Relaxed structures: amorphous Hf51Ti27Si22 oxide

A learned potential made each cell by melting and quenching, and DFT then relaxed it at 0 K.

A cell of the glass, with its volume free (Hf17O66Si7Ti9), relaxed in r2SCAN+rVV10:
99
Lattice="10.6673 0 0 0 10.6673 0 0 0 10.6673" pbc="T T T"
O 7.615 0.768 0.012
Si 10.626 9.606 0.01
Hf 9.157 2.148 0.165
Hf 6.896 9.479 0.274
O 3.133 3.288 0.363
O 9.22 8.839 0.374
O 5.529 5.431 0.574
O 5.752 2.455 0.738
O 3.21 7.716 1.066
O 1.005 9.23 1.112
O 5.633 10.561 1.487
Hf 4.52 4.054 1.587
Hf 7.042 6.107 1.866
Si 5.808 1.388 2.002
O 7.12 8.232 1.957
O 9.576 1.835 2.112
O 8.749 5.244 2.075
O 1.793 1.607 2.394
Hf 1.755 7.947 2.433
O 4.4 2.09 2.669
O 3.14 4.878 2.652
O 0.659 6.332 2.814
O 6.128 4.466 2.92
O 6.965 1.803 3.028
Ti 0.219 2.107 3.262
Si 3.016 1.707 3.431
O 0.117 3.915 3.675
Hf 9.506 5.856 3.804
O 1.18 9.331 3.823
O 7.469 6.621 3.891
Hf 7.496 8.712 3.954
Hf 1.832 5.03 4.055
O 2.771 7.218 4.052
O 9.549 8.031 4.104
O 5.836 9.844 4.214
Hf 6.911 3.295 4.418
O 8.703 10.405 4.428
O 3.338 0.514 4.48
O 2.534 2.934 4.481
O 0.471 1.04 4.763
Ti 10.506 9.463 4.9
O 5.183 6.946 5.11
O 5.571 2.043 5.271
O 8.293 4.747 5.309
Ti 5.083 0.217 5.431
O 0.223 5.778 5.415
Si 3.631 6.968 5.372
Si 8.455 0.573 5.842
O 8.4 2.212 5.76
O 5.736 4.349 5.813
O 3.036 5.446 5.755
O 7.453 8.184 5.933
Hf 6.811 6.176 6.045
Hf 2.048 1.688 6.092
O 7.017 0.115 6.441
O 0.427 8.316 6.371
O 9.671 10.565 6.711
O 3.959 1.309 6.824
O 3.165 7.694 6.764
O 4.741 9.709 6.908
Ti 4.96 3.044 6.99
Ti 10.499 6.477 7.034
O 1.885 10.405 7.141
O 0.629 2.224 7.266
O 2.971 3.387 7.318
Hf 8.409 3.429 7.613
Ti 1.748 8.597 7.645
Hf 6.59 9.093 7.551
O 5.905 7.188 7.697
O 6.534 2.445 7.797
Hf 2.995 5.448 7.843
O 9.039 7.144 7.812
O 7.317 5.115 7.861
O 10.078 4.683 8.049
O 1.305 6.712 8.067
Hf 0.1 0.648 8.32
O 4.801 4.559 8.311
Hf 3.873 0.134 8.502
O 9.175 1.834 8.631
O 4.471 2.055 9.145
O 7.779 8.933 9.123
O 0.332 9.198 9.087
O 1.754 4.544 9.195
O 5.777 10.565 9.19
O 2.099 1.116 9.267
Hf 5.983 5.94 9.263
O 3.112 9.008 9.274
Ti 2.746 2.814 9.411
O 3.818 6.506 9.401
Si 0.16 4.808 9.541
Ti 6.385 1.875 9.675
Ti 9.023 7.446 9.672
O 7.651 3.28 9.856
O 10.408 6.266 10.121
Si 3.832 7.888 10.272
O 5.448 8.132 10.319
O 10.395 0.534 10.428
O 7.671 6.52 10.427
O 10.484 3.581 10.502

A cell of the glass, with its volume free (Hf17O66Si7Ti9), relaxed in r2SCAN+rVV10:
99
Lattice="10.6678 0 0 0 10.6678 0 0 0 10.6678" pbc="T T T"
O 7.456 1.152 0.042
O 4.374 1.735 0.046
O 0.794 3.145 0.217
O 10.338 6.399 0.293
O 5.815 7.93 0.264
O 3.203 4.132 0.486
Hf 1.176 10.374 0.595
O 8.621 8.436 0.719
O 9.847 0.1 0.802
O 8.821 3.731 0.797
Si 8.862 6.852 0.812
O 2.909 6.744 1.079
O 5.929 3.639 1.228
O 5.021 10.402 1.266
O 2.328 1.13 1.556
Hf 7.471 2.339 1.609
Ti 1.809 3.054 1.683
Ti 5.628 8.651 1.832
O 1.825 9.029 1.805
Ti 8.748 9.801 2.075
Si 2.652 7.755 2.319
Ti 4.074 1.238 2.445
Hf 9.898 4.385 2.439
O 1.302 4.77 2.436
O 8.906 6.23 2.361
O 7.837 0.605 2.699
O 3.494 2.96 2.841
O 4.175 8.15 2.76
O 7.193 8.539 2.848
O 0.378 2.564 2.897
O 6.441 5.767 2.995
O 5.882 2.085 3.209
Hf 5.251 4.14 3.191
O 9.996 9.429 3.228
O 8.492 3.107 3.301
O 1.796 7.127 3.529
O 3.804 0.178 3.774
O 3.871 5.416 3.871
Ti 7.38 6.949 3.926
Hf 1.891 5.369 4.332
O 10.515 4.58 4.523
Hf 7.345 1.693 4.697
Hf 10.414 2.482 4.887
O 9.181 0.938 4.986
O 1.045 0.911 5.076
O 6.098 7.339 5.071
O 5.844 4.16 5.187
Hf 10.274 9.932 5.158
O 6.85 10.489 5.263
O 1.479 9.066 5.457
Hf 2.887 0.239 5.567
O 8.42 6.253 5.605
O 8.84 8.663 5.641
Hf 4.774 6.011 5.739
O 8.479 3.327 5.889
O 3.324 7.317 5.918
O 3.482 2.027 6.021
O 0.916 6.337 5.975
O 3.1 4.59 6.199
Si 1.816 7.679 6.257
O 6.48 1.817 6.611
Hf 9.856 4.997 6.581
O 4.596 9.962 6.598
O 0.317 3.222 6.73
Si 8.489 7.533 6.723
Ti 6.414 0.006 6.956
Si 3.429 3.249 7.075
Hf 6.738 3.829 7.063
O 10.234 10.202 7.261
O 5.758 5.655 7.445
O 9.781 7.05 7.636
O 2.42 10.617 7.56
O 7.298 7.849 7.759
O 1.693 8.115 7.835
O 4.839 3.322 7.93
O 8.232 4.964 7.852
O 7.799 10.575 8.135
Ti 3.88 9.456 8.22
Ti 0.897 9.938 8.302
O 2.505 2.976 8.377
O 4.503 7.854 8.526
O 10.469 4.826 8.757
Hf 0.625 2.922 8.871
O 9.218 2.537 9.011
Hf 6.146 6.901 9.119
O 5.252 10.48 9.05
Hf 0.472 6.873 9.203
O 6.864 3.648 9.327
O 0.532 0.822 9.4
O 2.173 5.927 9.397
Hf 8.922 0.641 9.551
Ti 8.552 4.32 9.601
O 0.492 8.893 9.861
O 4.732 5.59 10.012
Hf 4.951 3.522 10.057
O 3.041 10.09 10.087
Si 4.472 0.166 10.431
O 7.857 6.096 10.355
Si 3.185 5.675 10.605

A cell of the glass, with its volume free (Hf17O66Si7Ti9), relaxed in r2SCAN+rVV10:
99
Lattice="10.6997 0 0 0 10.6997 0 0 0 10.6997" pbc="T T T"
O 1.131 9.407 0.037
O 5.106 1.349 0.149
O 5.946 3.834 0.096
Si 4.952 10.43 0.277
Hf 1.089 7.494 0.353
Hf 6.435 5.751 0.554
O 1.586 1.31 0.712
O 7.542 7.644 0.718
O 7.731 1.666 0.76
O 3.449 10.153 0.823
O 8.307 5.039 0.934
Hf 4.273 3.152 1.084
O 0.152 5.306 1.237
O 6.217 9.979 1.215
O 2.293 3.778 1.253
Si 3.706 6.579 1.325
O 5.038 7.491 1.25
O 4.506 5.176 1.592
Ti 7.971 0.255 1.726
Hf 9.092 6.679 1.9
O 0.078 7.848 2.089
Si 1.104 4.359 2.159
O 2.452 7.077 2.195
O 9.651 0.682 2.383
Hf 6.256 8.386 2.613
O 0.156 3.108 2.675
O 4.359 2.008 2.763
O 7.11 6.381 2.779
O 8.157 9.089 2.931
Si 0.041 1.539 3.172
O 6.925 0.939 3.258
O 1.472 0.799 3.354
O 5.056 9.806 3.545
O 1.327 5.118 3.572
O 8.269 3.366 3.721
O 9.767 6.198 3.716
Hf 1.023 7.242 3.845
Ti 5.153 0.923 3.892
O 0.148 9.208 4.271
O 5.429 7.481 4.369
Hf 9.976 4.296 4.468
O 2.55 8.557 4.519
Ti 1.729 10.268 4.644
O 10.128 1.853 4.677
Ti 7.876 1.958 4.697
Ti 8.954 9.178 4.714
Hf 6.894 6.108 4.85
O 5.558 4.605 5.056
O 8.421 0.145 5.31
O 5.94 2.051 5.263
O 8.016 7.835 5.272
O 3.527 0.159 5.377
Hf 4.423 8.872 5.403
O 8.498 5.088 5.616
O 0.595 6.992 5.889
Si 5.152 3.35 5.972
O 0.465 4.013 5.952
O 1.198 0.468 6.205
O 3.634 2.876 6.153
O 5.904 9.858 6.341
Ti 9.962 0.714 6.438
O 8.365 2.558 6.409
O 10.007 9.556 6.61
O 6.627 6.115 6.979
Hf 2.871 1.328 7.167
O 3.944 8.111 7.176
Ti 0.143 8.004 7.296
Hf 7.951 4.299 7.375
O 2.643 5.378 7.4
O 5.88 3.551 7.458
Ti 1.05 4.502 7.557
O 1.597 2.752 7.934
O 4.73 1.084 7.962
O 9.78 4.776 8.06
O 9.395 7.576 8.138
Ti 5.88 10.267 8.071
O 9.97 1.043 8.155
Si 6.501 6.792 8.418
Hf 3.244 6.848 8.481
O 6.905 8.377 8.533
O 1.39 7.681 8.716
O 7.077 0.783 8.799
O 2.316 0.603 9.153
Hf 5.831 2.465 9.222
O 7.91 3.195 9.169
O 5.173 6.432 9.293
O 7.58 5.936 9.352
O 1.036 4.709 9.556
O 4.962 9.654 9.562
Hf 8.861 1.432 9.768
O 3.683 3.098 9.828
Hf 8.523 8.356 9.793
Hf 1.673 2.748 9.983
Hf 9.688 4.718 10.088
O 10.25 2.789 10.391
O 9.881 6.984 10.532
O 2.938 6.652 10.571
O 8.824 10.166 10.567
Si 2.12 10.675 10.681

A cell of the glass, with its volume free (Hf17O68Si8Ti9), relaxed in r2SCAN+rVV10:
102
Lattice="10.6092 0 0 0 10.6092 0 0 0 10.6092" pbc="T T T"
O 10.444 4.615 0.017
O 2.761 1.236 0.139
Hf 9.094 3.042 0.087
Ti 8.194 7.609 0.056
O 0.901 6.906 0.174
Hf 4.481 0.1 0.253
O 9.354 0.933 0.376
O 5.632 1.595 0.419
O 4.754 6.159 0.469
O 9.438 8.95 0.487
O 0.976 9.943 0.754
Si 5.226 7.607 1.098
Si 1.913 0.524 1.317
O 4.295 3.707 1.333
Si 0.29 5.725 1.269
O 9.241 6.524 1.332
O 6.82 7.628 1.302
O 1.781 5.011 1.429
Si 5.548 2.762 1.505
O 7.095 3.345 1.615
Hf 9.713 10.438 2.003
O 9.509 3.134 2.131
Hf 3.57 5.378 2.071
O 5.525 10.018 2.112
O 3.152 10.364 2.054
O 0.81 1.172 2.341
O 4.176 7.629 2.354
O 7.979 1.066 2.608
Si 8.107 2.706 2.785
O 5.366 1.968 2.913
O 8.274 9.231 2.9
O 0.144 5.863 2.969
Hf 9.293 7.332 3.324
Ti 6.828 10.244 3.347
O 5.045 5.201 3.444
O 0.119 8.946 3.371
Hf 3.96 9.304 3.628
O 2.795 2.394 3.875
O 2.633 5.185 4.003
Si 4.327 2.038 4.141
O 7.622 6.871 4.075
O 7.798 3.166 4.288
Hf 0.953 1.795 4.375
O 2.461 8.083 4.378
O 5.815 8.905 4.354
O 9.761 0.727 4.481
O 1.94 10.549 4.494
Si 1.203 9.104 4.567
O 4.533 0.533 4.736
Ti 0.921 5.407 4.779
Ti 4.278 5.114 5.034
O 4.946 3.149 5.129
O 10.247 6.86 5.149
O 7.148 0.4 5.188
O 0.319 3.652 5.16
O 6.324 5.234 5.546
Si 8.72 0.175 5.646
O 4.448 6.931 5.618
Hf 6.502 7.344 5.577
Ti 6.784 3.56 5.748
O 8.905 9.181 5.849
O 0.973 8.956 6.204
O 1.803 5.967 6.25
O 0.903 1.432 6.44
O 3.538 9.564 6.491
Hf 5.233 0.255 6.729
Hf 2.843 7.623 6.754
O 8.025 6.905 6.902
O 8.928 1.001 7.05
O 3.978 4.586 6.976
Hf 9.869 7.815 6.999
O 6.193 9.03 7.019
Ti 2.09 0.067 7.105
O 6.091 2.117 7.137
O 8.167 3.642 7.087
Hf 10.199 2.959 7.189
O 3.446 1.393 7.3
O 10.005 5.11 7.681
O 6.375 4.988 7.938
O 1.321 3.616 8.069
Hf 3.275 3.268 8.158
Ti 8.197 5.554 8.243
O 1.141 7.377 8.224
O 4.222 7.432 8.232
O 9.922 9.404 8.406
Ti 6.621 3.16 8.606
O 1.877 9.949 8.692
Ti 5.906 8.735 8.83
O 5.04 10.48 8.82
O 10.014 2.243 9.041
Hf 8.804 0.368 9.101
Hf 0.945 5.463 9.052
Hf 4.846 5.718 9.067
O 9.272 6.97 9.179
O 4.948 3.518 9.322
O 2.894 5.113 9.298
O 6.648 7.019 9.364
O 7.546 1.9 9.511
O 7.441 9.454 9.576
O 7.92 4.376 9.712
Hf 0.564 8.677 9.83
O 4.786 8.69 10.567

A cell of the glass, with its volume free (Hf17O66Si7Ti9), relaxed in r2SCAN+rVV10:
99
Lattice="10.7765 0 0 0 10.7765 0 0 0 10.7765" pbc="T T T"
Hf 2.261 2.616 0.022
Si 4.791 9.323 0.107
O 9.945 0.698 0.173
O 3.544 1.29 0.526
Si 10.529 8.099 0.633
O 0.755 4.199 0.739
O 3.556 4.066 0.773
O 6.208 9.783 0.779
O 8.563 4.381 1.103
O 10.434 6.551 1.219
O 3.622 9.442 1.193
Ti 7.443 6.091 1.425
O 5.707 5.44 1.468
O 3.016 6.332 1.558
O 7.653 7.923 1.582
O 1.299 1.365 1.762
O 10.468 9.156 1.876
Hf 10.165 0.618 2.124
Hf 3.073 0.543 2.313
Hf 1.186 5.486 2.305
O 6.856 2.55 2.626
O 8.235 10.547 2.603
Hf 4.262 4.421 2.681
Hf 3.335 8.023 2.707
Ti 6.811 9.54 2.671
O 9.647 2.411 2.815
Ti 8.352 3.581 2.819
O 5.412 7.966 2.778
O 5.354 0.094 2.871
O 4.28 2.339 2.906
O 2.057 9.59 2.941
O 8.031 5.704 3.085
Si 5.688 1.615 3.316
O 1.48 7.225 3.395
O 2.337 4.332 3.525
Ti 0.387 8.711 3.605
O 10.637 5.076 3.82
O 4.262 6.094 3.968
O 0.018 10.701 4.066
O 2.566 0.892 4.393
O 5.404 4.063 4.454
O 9.801 7.86 4.462
Ti 5.515 7.543 4.576
O 6.684 9.079 4.644
O 8.183 3.966 4.707
O 3.863 8.569 4.655
O 6.114 1.545 4.893
Hf 8.995 6.059 4.882
Si 1.381 0.064 5.016
Hf 1.114 4.408 5.374
O 1.335 9.145 5.377
Ti 6.737 3.133 5.47
O 7.203 6.824 5.526
Hf 4.212 4.981 5.825
O 2.252 5.916 5.981
O 2.903 3.463 6.108
Hf 2.865 7.872 6.262
O 10.07 5.096 6.357
O 4.714 6.878 6.37
O 1.013 0.419 6.573
Hf 7.434 8.683 6.572
O 7.989 2.376 6.661
O 0.515 2.948 6.677
O 8.705 10.204 6.717
O 5.713 3.98 6.936
Hf 10.597 9.42 7.019
O 9.255 7.683 7.118
O 6.077 10.2 7.31
O 3.904 0.957 7.53
Hf 2.294 2.113 7.545
Hf 9.529 3.386 7.503
O 3.599 9.121 7.525
O 1.177 7.918 7.572
Si 4.54 10.331 7.948
O 7.882 4.828 8.015
Hf 7.545 0.822 8.073
O 9.489 1.441 8.407
Si 6.438 4.011 8.433
O 7.18 7.768 8.446
Ti 8.612 6.52 8.543
O 10.767 10.009 8.822
O 6.737 2.505 8.909
O 2.831 3.286 8.999
O 10.448 6.148 9.226
Ti 1.278 7.099 9.177
O 1.152 1.498 9.338
O 2.802 6.221 9.279
O 9.878 3.699 9.437
O 5.564 4.938 9.379
Si 10.514 0.699 9.457
O 7.745 10.357 9.512
O 4.683 10.198 9.552
O 8.047 6.267 10.32
O 9.413 8.421 10.32
Hf 7.452 8.614 10.349
O 5.12 7.74 10.524
Hf 4.276 5.787 10.588
Ti 9.97 4.855 10.738
O 1.211 8.14 10.673
